Relaxed structures: amorphous SiO2/HfO2 with an oxide layer of 75% V and 25% Ga

Each slab has the added oxide between SiO2 below and HfO2 above. Learned potentials melted, quenched and relaxed it. DFT then relaxed only its middle, for up to 12 steps.

A slab (Ga2Hf24O114Si24V6), relaxed in r2SCAN:
170
Lattice="10.5 0 0 0 10.5 0 0 0 29" pbc="T T F"
O 6.755 5.609 5.02
O 3.919 6.022 5.01
O 9.316 6.219 5.027
O 10.026 8.776 5.026
O 8.464 3.611 5.194
O 1.366 6.71 5.192
O 8.96 0.891 5.409
Si 8.218 5.173 5.593
Si 10.4 7.28 5.594
O 2.693 2.35 5.707
Si 5.292 5.45 5.693
O 5.055 3.831 5.761
O 0.951 0.298 5.874
Si 9.948 10.167 5.876
Si 2.692 6.386 6.044
Si 8.991 2.382 6.113
O 4.995 1.237 6.401
Si 4.161 2.634 6.378
O 0.071 2.704 6.386
Si 1.38 1.749 6.472
O 3.12 7.67 6.938
O 5.299 9.043 7.012
O 2.547 5.173 7.137
O 5.401 6.365 7.06
O 8.339 5.241 7.212
O 10.437 7.407 7.225
O 9.418 9.768 7.375
Si 5.199 0.071 7.527
O 8.08 2.36 7.467
Si 4.609 7.704 7.595
O 3.86 3.095 7.901
O 1.715 1.569 8.036
O 6.625 0.3 8.235
Si 9.597 8.398 8.225
O 3.906 0.121 8.506
Si 3.162 4.442 8.465
O 8.208 7.57 8.494
Si 7.58 1.501 8.749
Si 8.342 5.941 8.653
Si 2.584 0.814 9.214
O 4.895 7.609 9.172
O 6.893 5.561 9.251
O 4.29 5.147 9.362
O 1.958 4.232 9.493
O 9.459 5.145 9.485
O 8.765 0.766 9.576
O 10.322 8.584 9.648
Si 5.483 6.167 9.698
O 6.815 2.485 9.827
O 1.935 10.011 9.937
O 2.609 1.928 10.444
Si 0.719 9.358 10.766
Si 1.915 3.348 10.852
Si 9.936 4.747 10.963
O 0.286 3.375 11.125
Si 8.808 0.343 11.159
O 5.743 6.379 11.24
Si 6.662 2.066 11.408
O 0.287 6.015 11.41
O 10.363 0.038 11.478
O 5.615 0.861 11.528
O 7.902 9.58 11.572
O 8.173 1.65 11.921
O 8.63 4.679 11.966
O 1.154 8.328 11.963
O 2.625 4.061 12.135
O 6.324 3.351 12.42
Ga 6.314 9.9 12.407
Si 5.426 6.824 12.722
Si 0.588 6.967 12.661
O 5.533 8.381 12.951
O 4.022 6.184 13.093
V 7.438 4.461 13.175
Si 2.866 5.108 13.384
O 6.578 5.895 13.529
O 9.73 7.202 13.542
O 1.592 6.113 13.598
O 6.474 0.393 14.012
O 8.193 4.03 14.624
O 3.251 4.327 14.731
V 9.261 7.307 15.263
O 4.166 10.312 15.26
V 5.647 0.593 15.444
O 9.342 8.959 15.622
O 7.632 6.846 15.683
O 4.91 7.738 15.654
O 8.17 1.473 15.849
O 5.354 2.244 15.878
O 10.379 6.424 16.106
O 0.165 2.121 16.31
Hf 8.88 3.167 16.395
Ga 8.394 10.308 16.442
Hf 4.018 3.784 16.479
O 1.6 9.964 16.5
O 5.524 5.383 16.637
V 6.045 6.958 16.649
O 6.529 9.922 16.575
O 2.837 2.072 16.664
Hf 3.489 8.951 16.69
V 1.451 1.21 16.928
O 2.588 4.655 17.676
O 2.071 7.72 17.75
O 7.651 3.263 17.948
O 9.983 4.336 17.862
O 9.448 10.379 17.942
O 7.079 7.692 18.036
O 4.656 7.816 18.042
O 4.099 10.348 18.007
Hf 0.758 5.88 18.207
O 4.903 3.548 18.408
O 10.011 7.544 18.406
Hf 0.673 9.212 18.466
O 1.343 0.832 18.6
O 6.943 0.81 18.668
Hf 6.029 9.384 18.68
V 6.225 2.416 19.053
Hf 8.805 4.093 19.645
Hf 3.355 4.288 19.653
O 7.541 5.639 19.73
Hf 8.456 7.334 19.735
Hf 3.435 7.511 19.748
Hf 8.74 0.476 19.798
Hf 3.176 0.605 19.792
O 2.085 5.949 19.774
O 2.593 2.498 19.933
O 2.186 9.233 19.851
O 7.521 9.208 20.009
O 4.976 1.714 20.09
O 9.734 2.23 20.133
O 10.066 5.704 20.11
O 4.602 5.862 20.219
O 4.746 9.241 20.248
O 10.082 9.469 20.221
O 7.182 2.796 20.325
O 3.577 0.536 21.859
O 8.828 0.542 21.856
O 3.581 4.037 21.859
O 8.831 4.043 21.858
O 3.583 7.542 21.862
O 8.834 7.535 21.859
O 0.852 0.536 22.052
O 6.102 0.538 22.055
O 0.856 4.037 22.054
O 6.106 4.038 22.053
O 0.861 7.536 22.053
O 6.108 7.535 22.055
Hf 4.988 2.288 22.343
Hf 10.238 2.287 22.34
Hf 4.992 5.787 22.343
Hf 10.24 5.788 22.343
Hf 4.989 9.286 22.344
Hf 10.241 9.285 22.339
Hf 2.323 0.535 23.441
Hf 7.573 0.537 23.441
Hf 2.324 4.035 23.443
Hf 7.575 4.037 23.442
Hf 2.327 7.536 23.444
Hf 7.577 7.536 23.443
O 3.615 2.286 23.811
O 8.865 2.289 23.809
O 3.618 5.784 23.812
O 8.869 5.787 23.814
O 3.618 9.288 23.817
O 8.867 9.289 23.807
O 1.174 2.284 23.869
O 6.425 2.289 23.87
O 1.177 5.787 23.872
O 6.428 5.787 23.872
O 1.176 9.285 23.868
O 6.427 9.285 23.869

A slab (Ga2Hf24O114Si24V6), relaxed in r2SCAN:
170
Lattice="10.5 0 0 0 10.5 0 0 0 30" pbc="T T F"
O 9.346 1.275 5.443
O 10.116 6.56 5.428
O 10.09 9.16 5.359
O 9.196 4.045 5.574
O 2.081 8.043 5.668
Si 0.441 7.893 5.94
O 7.469 5.895 6.109
Si 9.2 10.285 6.135
Si 9.087 5.543 6.22
O 7.614 9.796 6.231
O 4.703 9.292 6.258
O 5.853 1.203 6.425
Si 9.341 2.633 6.364
O 4.55 5.86 6.415
Si 3.198 8.731 6.74
Si 6.062 10.117 6.77
O 5.995 3.833 6.886
Si 6.083 5.442 6.882
O 8.076 2.392 7.343
O 0.166 2.857 7.266
O 2.293 9.936 7.335
Si 6.465 2.39 7.368
O 10.027 10.475 7.54
Si 3.392 6.002 7.616
O 0.282 7.858 7.581
O 1.754 5.787 7.683
O 9.614 5.577 7.796
O 3.493 7.612 7.893
Si 1.002 10.329 8.234
O 6.267 6.156 8.325
Si 0.398 6.431 8.392
O 6.15 9.936 8.387
O 3.85 4.76 8.586
O 1.461 1.271 8.815
Si 0.568 2.601 8.808
O 6.029 2.026 8.886
O 1.542 3.751 9.384
Si 6.368 0.574 9.538
O 0.834 9.441 9.579
O 9.859 2.394 9.814
Si 3.101 3.903 9.795
Si 6.102 6.404 9.904
O 0.354 6.486 9.985
O 7.888 0.637 10.097
O 3.719 2.453 10.173
O 5.071 7.586 10.322
O 5.694 4.957 10.521
O 7.505 6.771 10.619
Si 8.637 1.944 10.734
O 7.698 3.246 10.714
O 5.353 0.5 10.786
O 3.068 9.237 10.893
Si 1.476 9.46 11.057
O 3.173 4.649 11.21
Si 4.545 1.779 11.397
Si 6.534 3.997 11.514
Si 4.187 8.253 11.527
Si 0.267 6.749 11.598
O 1.174 0.311 11.874
O 0.76 8.255 11.873
O 5.532 2.876 12.096
Si 7.78 6.465 12.203
O 3.379 7.036 12.2
O 9.056 1.632 12.262
O 9.366 6.522 12.309
Si 2.763 5.594 12.41
O 1.164 5.682 12.403
O 3.681 1.229 12.647
O 7.213 4.979 12.606
O 4.954 8.957 12.746
Ga 0.015 0.976 12.988
O 7.108 7.506 13.181
O 3.263 5.069 13.856
V 3.962 0.565 14.275
Hf 5.921 8.409 14.434
O 0.138 1.278 14.732
O 2.704 10.192 14.685
O 7.958 9.405 14.944
O 5.393 10.353 14.855
O 6.644 3.077 14.979
O 4.367 7.27 15.038
Si 3.647 5.867 15.214
O 4 2.112 15.318
V 5.224 3.178 15.813
O 6.915 6.965 15.846
O 4.636 4.798 15.975
O 2.261 5.948 16.123
O 8.37 4.886 16.168
V 0.302 1.155 16.464
V 8.118 9.761 16.523
O 7.945 0.992 16.573
Hf 8.024 2.994 16.698
V 8.079 6.451 16.848
O 1.794 1.187 16.98
O 9.116 7.952 17.042
O 10.054 10.176 17.08
O 10.056 2.648 17.202
O 6.641 9.128 17.159
O 5.988 2.853 17.372
O 10.24 5.642 17.583
V 1.354 5.905 17.618
O 1.532 7.454 18.392
O 7.408 6.417 18.475
O 1.727 4.525 18.592
O 8.118 3.588 18.662
O 4.617 7.409 18.839
Hf 10.108 8.678 18.753
O 4.609 4.729 19.057
Hf 6.311 8.504 19.119
O 8.267 9.621 19.062
O 4.748 9.878 19.105
Hf 10.288 3.474 19.205
O 1.282 9.809 19.158
Hf 6.144 3.436 19.384
Hf 3.058 8.651 19.423
O 4.338 2.294 19.709
Ga 3.057 3.646 19.67
O 1.547 2.512 19.941
O 9.746 1.681 19.965
O 9.532 7.331 20.04
O 6.712 1.746 20.347
Hf 8.268 0.443 20.589
Hf 1.095 0.672 20.611
Hf 4.907 0.651 20.626
Hf 8.203 6.021 20.566
Hf 4.621 6.131 20.583
O 6.492 7.2 20.709
O 9.688 4.552 20.757
O 3.172 7.515 20.925
O 6.524 4.628 20.971
O 6.504 9.814 21.013
O 3.002 10.28 20.98
O 3.187 4.681 21.144
O 10.016 9.919 21.086
O 1.258 0.604 22.706
O 4.769 0.598 22.71
O 8.27 0.603 22.708
O 4.769 5.848 22.705
O 1.253 5.851 22.703
O 8.257 5.854 22.706
O 1.258 3.328 22.897
O 4.761 3.322 22.895
O 8.259 3.327 22.899
O 1.264 8.578 22.893
O 4.766 8.575 22.898
O 8.265 8.576 22.903
Hf 3.01 4.441 23.184
Hf 6.51 4.445 23.189
Hf 10.008 4.446 23.187
Hf 3.015 9.694 23.19
Hf 6.517 9.693 23.192
Hf 10.014 9.698 23.19
Hf 1.259 1.861 24.288
Hf 4.762 1.86 24.29
Hf 8.261 1.86 24.289
Hf 1.261 7.111 24.283
Hf 4.763 7.108 24.287
Hf 8.263 7.108 24.291
O 3.011 5.818 24.649
O 3.012 0.569 24.657
O 6.518 0.57 24.661
O 10.014 0.57 24.664
O 3.01 3.01 24.715
O 6.507 3.011 24.718
O 10.009 3.012 24.716
O 6.512 5.818 24.663
O 10.008 5.819 24.659
O 3.012 8.258 24.715
O 6.512 8.26 24.72
O 10.017 8.261 24.716

A slab (Ga2Hf24O114Si24V6), relaxed in r2SCAN:
170
Lattice="10.5 0 0 0 10.5 0 0 0 30" pbc="T T F"
O 8.869 8.301 5.488
O 10.175 5.834 5.61
O 0.759 0.532 5.746
O 6.502 7.397 5.736
O 6.655 10.052 5.739
O 0.396 3.266 5.791
O 6.299 2.237 5.875
O 8.28 4 5.89
O 0.887 8.255 6.05
Si 7.415 8.677 6.133
Si 10.03 7.358 6.176
Si 9.808 4.388 6.284
O 5.803 4.938 6.288
Si 6.811 3.659 6.481
Si 0.844 1.93 6.596
Si 6.358 0.833 6.72
Si 0.954 9.727 6.732
Si 6.037 6.415 6.931
O 2.39 1.992 7.159
O 4.859 0.7 7.436
O 2.43 9.941 7.4
O 7.738 0.859 7.618
O 4.779 7.23 7.573
O 9.678 7.114 7.74
O 10.222 1.77 7.796
O 7.6 8.695 7.775
O 10.159 9.803 7.754
Si 3.263 0.778 7.87
O 9.866 4.404 7.899
O 6.827 3.411 8.078
O 7.197 6.24 8.089
Si 9.21 0.554 8.265
Si 8.287 7.394 8.508
O 2.878 5.903 8.64
O 4.265 3.652 8.897
Si 3.914 7.117 8.916
O 1.564 3.743 9.152
Si 5.796 3.178 9.311
Si 0.045 4.298 9.338
O 3.02 8.366 9.34
Si 2.975 4.472 9.418
O 3.087 0.993 9.492
O 5.955 1.574 9.559
O 8.685 0.676 9.799
O 8.404 7.68 10.068
O 9.746 3.236 10.244
O 0.077 5.697 10.164
O 4.88 6.737 10.18
Si 7.111 0.758 10.349
O 0.549 8.334 10.432
O 6.698 9.712 10.501
O 0.676 0.5 10.616
O 6.249 3.845 10.732
Si 2.17 8.359 10.716
Si 2.278 0.612 10.825
O 3.148 4.418 11.065
Si 0.404 6.874 11.229
Si 7.757 8.675 11.206
O 2.768 9.688 11.432
O 2.069 6.95 11.554
O 7.162 1.552 11.747
Ga 5.644 6.617 11.793
Si 10.136 0.159 11.889
Si 9.72 3.151 11.863
O 8.933 9.586 11.854
O 2.525 1.637 12.145
Si 6.922 3.12 12.074
O 6.941 7.769 12.217
V 2.331 3.529 12.346
O 8.355 3.859 12.315
O 9.724 1.637 12.389
O 0.607 3.844 12.405
O 9.965 6.89 12.515
O 0.62 10.104 13.061
O 5.412 5.638 13.195
O 6.053 3.201 13.395
O 2.926 3.948 13.713
V 1.949 0.499 13.805
Si 6.01 4.586 14.303
V 10.166 7.021 14.361
O 2.96 9.9 14.351
O 1.153 7.724 14.576
O 7.469 4.909 14.917
O 10.124 5.494 14.918
O 1.402 1.437 15.044
O 4.936 4.408 15.461
O 3.734 7.29 15.618
O 9.107 7.697 15.632
Ga 2.292 8.248 15.994
O 10.419 10.165 16.123
Hf 8.392 5.815 16.47
O 6.51 6.691 16.648
O 5.758 9.536 16.609
Hf 4.527 5.923 16.677
O 2.853 9.809 16.874
V 0.699 1.082 16.978
O 10.018 2.206 17.236
O 1.085 7.731 17.333
V 4.43 10.203 17.42
O 2.072 2.018 17.485
Hf 9.832 8.84 17.503
O 2.727 5.375 17.561
O 10.151 5.444 17.599
O 4.528 1.315 17.954
O 7.798 4.322 18.038
O 8.386 7.254 18.122
Hf 6.514 8.203 18.074
O 5.013 4.178 18.209
O 4.813 6.996 18.407
O 8.151 9.783 18.406
O 0.601 10.376 18.428
Hf 3.013 3.462 18.578
Hf 9.804 3.809 18.81
Hf 1.368 6.206 18.791
O 4.76 9.469 18.957
V 6.44 3.878 19.104
O 1.219 4.098 19.231
O 6.442 2.244 19.587
O 10.336 7.852 19.611
O 9.098 2.315 19.797
O 2.417 7.843 19.759
Hf 8.193 0.638 20.014
Hf 4.645 0.91 20.091
O 6.652 7.631 20.072
Hf 1.184 9.451 20.103
O 3.589 2.57 20.155
Hf 8.568 6.966 20.206
O 9.546 5.231 20.339
O 3.18 5.474 20.255
Hf 4.248 7.108 20.258
O 6.473 4.905 20.453
O 2.925 10.343 20.598
O 9.833 10.159 20.673
O 6.4 10.456 20.66
O 1.164 1.131 22.22
O 4.668 1.126 22.219
O 8.172 1.13 22.223
O 1.168 6.381 22.232
O 4.67 6.376 22.228
O 8.175 6.379 22.227
O 4.667 3.85 22.417
O 1.171 3.854 22.427
O 8.173 3.853 22.422
O 1.172 9.101 22.419
O 4.673 9.099 22.413
O 8.176 9.101 22.417
Hf 2.921 4.968 22.715
Hf 6.42 4.967 22.708
Hf 9.922 4.97 22.716
Hf 2.922 10.216 22.699
Hf 6.424 10.217 22.703
Hf 9.923 10.22 22.705
Hf 1.169 2.378 23.809
Hf 4.668 2.378 23.805
Hf 8.17 2.381 23.809
Hf 1.172 7.635 23.814
Hf 4.673 7.633 23.809
Hf 8.175 7.633 23.81
O 2.918 1.085 24.17
O 6.419 1.086 24.175
O 9.92 1.088 24.18
O 2.922 3.527 24.242
O 6.417 3.527 24.232
O 9.919 3.53 24.242
O 2.922 6.339 24.186
O 6.425 6.337 24.18
O 9.921 6.34 24.189
O 2.925 8.782 24.233
O 6.423 8.779 24.231
O 9.923 8.784 24.237

A slab (Ga2Hf24O114Si24V6), relaxed in r2SCAN:
170
Lattice="10.5 0 0 0 10.5 0 0 0 30" pbc="T T F"
O 4.819 0.511 5.406
O 2.461 5.691 5.57
O 5.513 8.206 5.558
O 10.147 10.12 5.646
O 2.208 0.648 5.734
O 5.112 5.533 5.747
O 7.657 6.452 5.711
O 1.726 8.403 5.673
O 7.354 10.024 5.674
O 3.628 3.132 5.76
O 10.402 6.494 5.94
Si 5.764 9.775 6.001
Si 3.611 1.467 6.083
Si 6.106 6.777 6.15
Si 3.704 4.766 6.173
Si 1.471 6.856 6.207
Si 1.202 9.896 6.153
Si 8.765 9.824 6.491
Si 8.962 6.721 6.682
O 8.879 8.307 7.087
O 5.441 9.821 7.608
O 8.666 0.412 7.68
O 3.866 1.414 7.683
O 8.414 3.063 7.828
O 3.632 4.993 7.793
O 1.766 6.825 7.817
O 6.324 6.992 7.755
O 1.096 9.805 7.757
O 8.94 5.704 7.961
Si 5.03 0.634 8.5
Si 7.987 1.631 8.477
O 6.371 1.542 8.55
Si 3.048 6.274 8.638
Si 8.961 4.293 8.758
O 4.09 7.516 8.836
O 0.04 3.918 9.119
Si 5.594 7.084 9.164
Si 1.067 10.466 9.26
O 1.047 1.595 9.371
O 5.75 5.646 9.912
O 4.745 0.143 9.967
O 8.459 1.315 10.009
O 8.113 4.427 10.101
O 6.099 8.22 10.142
O 10.286 9.951 10.062
Si 0.768 2.957 10.198
O 2.667 5.884 10.159
O 2.302 9.984 10.164
Si 8.999 0.008 10.827
O 2.153 3.51 10.845
Si 6.938 5.167 10.935
O 8.145 9.178 11.025
Si 3.61 10.26 11.028
Si 7.065 8.095 11.414
O 10.291 2.877 11.527
Si 2.535 4.961 11.471
O 7.554 6.56 11.55
O 10.286 7.484 11.778
O 3.869 8.915 11.902
O 6.438 4.123 12.009
O 3.726 1.001 12.073
O 9.128 0.509 12.361
O 1.446 5.564 12.535
O 3.775 5.068 12.567
O 6.436 1.007 12.661
O 6.29 8.5 12.782
V 9.778 3.374 13.125
Si 4.886 1.124 13.233
O 9.504 5.036 13.211
V 10.264 6.815 13.196
Si 7.912 0.96 13.338
Si 4.767 8.802 13.256
Ga 5.258 4.127 13.358
O 8.35 2.516 13.665
Ga 2.623 6.405 13.782
O 4.707 2.513 13.982
O 8.869 7.705 14.023
O 1.1 7.43 14.126
O 4.137 7.548 14.091
O 4.694 10.208 14.069
O 0.502 2.941 14.197
O 7.904 10.424 14.594
O 5.829 5.151 14.741
V 7.934 8.701 15.088
O 6.383 8.032 15.411
O 3.107 5.903 15.569
Hf 5.098 6.52 15.768
O 0.671 5.01 16.086
Hf 0.488 2.636 16.233
O 0.906 0.745 16.296
O 9.046 3.03 16.337
O 8.641 8.61 16.549
O 2.429 3.38 16.82
V 2.1 5.115 16.831
O 3.732 9.089 17.041
Hf 1.718 9.639 17.134
O 4.456 1.65 17.338
O 0.649 8.054 17.338
O 9.019 5.544 17.384
O 4.787 4.471 17.488
Si 8.93 3.967 17.666
O 5.259 6.937 17.831
V 3.976 2.978 18.036
Hf 9.466 7.39 18.181
O 10.447 3.401 18.271
V 4.722 8.527 18.348
O 2.087 5.761 18.415
O 7.686 3.552 18.666
O 6.003 9.48 18.896
O 1.662 10.244 18.911
O 2.542 2.67 19.24
Hf 5.804 5.115 19.247
O 7.432 6.313 19.215
O 8.832 8.99 19.284
O 5.013 3.09 19.628
O 3.654 8.309 19.646
O 10.153 6.616 19.895
O 9.46 1.609 20.228
Hf 0.465 2.868 20.173
O 4.234 5.719 20.253
Hf 7.437 9.593 20.427
Hf 2.357 6.207 20.457
Hf 7.871 2.698 20.589
Hf 2.488 9.814 20.63
O 4.109 0.486 20.681
O 9.425 4.132 20.816
Hf 8.513 5.988 20.812
Hf 3.607 2.294 20.893
O 6.879 1.005 21.121
O 1.619 4.435 21.116
O 6.822 4.529 21.097
O 1.623 1.233 21.165
O 7.015 7.896 21.239
O 1.668 7.999 21.176
O 2.794 2.732 22.785
O 8.047 2.733 22.803
O 2.79 6.231 22.785
O 8.042 6.236 22.802
O 2.795 9.745 22.786
O 8.051 9.742 22.803
O 0.265 2.733 22.989
O 5.521 2.735 22.995
O 0.262 6.232 22.986
O 5.516 6.237 22.989
O 0.267 9.734 22.991
O 5.522 9.738 22.994
Hf 1.382 0.985 23.271
Hf 6.636 0.986 23.288
Hf 1.378 4.483 23.269
Hf 6.632 4.485 23.285
Hf 1.377 7.983 23.267
Hf 6.631 7.986 23.286
Hf 4.041 2.734 24.376
Hf 9.299 2.73 24.386
Hf 4.04 6.234 24.373
Hf 9.296 6.231 24.385
Hf 4.044 9.738 24.374
Hf 9.301 9.733 24.386
O 2.751 0.989 24.747
O 2.747 4.486 24.742
O 2.748 7.987 24.737
O 5.191 0.985 24.808
O 8.005 0.985 24.765
O 10.448 0.982 24.806
O 5.187 4.487 24.803
O 8.001 4.484 24.759
O 10.444 4.482 24.804
O 5.186 7.985 24.805
O 8.001 7.985 24.759
O 10.444 7.979 24.801

A slab (Ga2Hf24O114Si24V6), relaxed in r2SCAN:
170
Lattice="10.5 0 0 0 10.5 0 0 0 30" pbc="T T F"
O 3.032 5.545 5.425
O 3.666 2.724 5.502
O 1.016 7.548 5.46
O 8.821 7.913 5.726
O 10.329 9.98 5.65
O 4.324 0.111 5.886
O 6.169 8.656 5.85
O 1.853 0.997 6.033
O 9.912 2.078 6.146
O 6.963 6.157 6.09
Si 2.386 6.914 6.107
O 3.54 8.05 6.088
Si 10.304 8.427 6.128
Si 3.625 4.202 6.191
Si 3.38 1.358 6.354
Si 7.364 7.682 6.394
Si 4.714 9.126 6.431
Si 0.332 0.782 6.469
O 7.902 3.769 6.578
O 5.187 4.408 6.559
O 10.488 4.592 6.87
Si 6.7 4.818 6.936
Si 9.413 3.357 7.014
O 2.556 3.998 7.415
O 1.871 6.428 7.591
Si 1.29 4.928 7.827
O 10.494 8.426 7.759
O 3.558 1.579 7.96
O 7.48 7.823 7.993
O 4.841 9.188 8.033
O 0.295 0.471 8.072
O 6.757 5.049 8.547
O 9.469 2.91 8.575
Si 10.331 9.633 8.848
O 8.758 9.794 9.144
O 4.723 3.605 9.175
Si 4.02 2.098 9.413
O 0.89 4.566 9.364
Si 7.767 8.547 9.398
Si 5.005 9.676 9.576
Si 6.176 4.101 9.719
Si 10.121 3.677 9.849
O 4.886 0.781 9.864
O 6.444 9.172 10.063
O 6.986 2.811 10.208
O 0.598 9.436 10.241
O 8.448 7.462 10.331
O 8.924 4.549 10.466
O 3.941 8.861 10.477
O 2.936 2.39 10.619
O 10.179 2.528 10.991
O 6.245 5.207 11.015
Ga 8.126 5.955 11.193
V 8.365 2.444 11.35
O 8.129 0.723 11.541
O 1.945 7.757 11.651
Si 3.529 8.021 11.791
Si 0.822 8.915 11.752
O 4.244 6.585 11.914
O 4.382 3.881 12.149
Si 3.21 2.762 12.198
Si 5.124 5.296 12.271
O 10.032 8.414 12.527
O 1.478 10.155 12.638
O 8.053 3.088 12.752
O 3.667 1.358 12.902
O 8.505 6.241 12.895
O 7.467 8.703 12.93
O 3.829 8.967 13.115
V 7.67 10.456 13.087
O 2.078 3.383 13.167
Si 8.767 7.763 13.306
O 6.348 0.621 13.624
V 2.929 10.415 13.556
O 5.853 5.458 13.656
O 9.055 0.19 14.124
O 1.652 7.392 14.28
O 0.285 2.205 14.569
Si 1.416 3.344 14.675
O 8.922 7.789 14.913
O 0.792 4.824 14.981
O 2.578 0.102 15.144
Si 6.311 5.367 15.21
O 7.695 4.567 15.414
V 9.663 1.179 15.485
V 1.351 6.45 15.512
O 6.537 6.863 15.759
O 2.463 2.98 15.906
O 4.877 1.042 16.022
O 7.977 1.603 15.968
O 5.165 4.553 16.026
Si 7.725 7.949 16.023
O 7.013 9.385 15.962
O 2.832 6.101 16.263
O 10.37 0.143 16.45
O 0.643 7.469 16.836
Hf 8.1 3.467 16.95
Hf 6.485 0.466 16.987
O 9.949 2.835 17.004
Hf 3.324 0.962 17.146
Hf 3.529 4.374 17.071
O 8.431 7.768 17.444
O 2.683 9.367 17.602
O 6.691 2.365 17.857
O 4.027 2.712 18.145
V 1.516 8.282 18.091
O 4.821 0.164 18.401
Ga 0.412 2.714 18.548
O 7.582 4.573 18.647
O 1.653 1.329 18.671
O 1.182 4.362 18.671
O 4.498 5.174 18.675
O 7.765 10.391 18.677
O 0.358 9.285 18.907
Hf 5.759 3.506 19.175
O 2.059 7.098 19.234
Hf 8.713 8.568 19.192
O 9.777 6.872 19.768
O 9.817 1.835 19.858
O 4.506 8.024 19.894
O 7.292 7.516 20
Hf 0.77 0.331 20.243
Hf 0.851 5.607 20.193
Hf 4.525 9.894 20.186
Hf 8.035 5.747 20.304
Hf 7.877 0.978 20.398
Hf 4.304 6.17 20.377
O 6.422 2.292 20.526
O 6.04 5.002 20.774
O 9.462 9.948 20.841
O 2.585 10.086 20.808
O 9.689 4.618 20.873
O 2.704 5.041 20.89
O 6.346 10.078 20.906
O 0.91 0.755 22.491
O 4.417 0.757 22.486
O 7.92 0.751 22.495
O 0.907 6.002 22.491
O 4.416 6.002 22.487
O 7.912 6.001 22.491
O 0.911 3.478 22.68
O 4.414 3.48 22.68
O 7.911 3.473 22.68
O 0.915 8.73 22.683
O 4.419 8.732 22.671
O 7.921 8.727 22.682
Hf 2.661 4.598 22.973
Hf 6.165 4.598 22.974
Hf 9.66 4.597 22.973
Hf 2.668 9.849 22.969
Hf 6.171 9.849 22.969
Hf 9.668 9.85 22.98
Hf 0.913 2.013 24.072
Hf 4.415 2.015 24.069
Hf 7.913 2.013 24.075
Hf 0.912 7.264 24.072
Hf 4.415 7.267 24.064
Hf 7.914 7.262 24.073
O 2.669 0.725 24.437
O 6.165 0.726 24.439
O 2.662 5.977 24.437
O 6.165 5.976 24.443
O 9.662 5.973 24.443
O 9.668 0.724 24.452
O 2.662 3.166 24.5
O 6.163 3.167 24.504
O 9.661 3.165 24.5
O 2.668 8.416 24.494
O 6.163 8.417 24.495
O 9.665 8.415 24.508
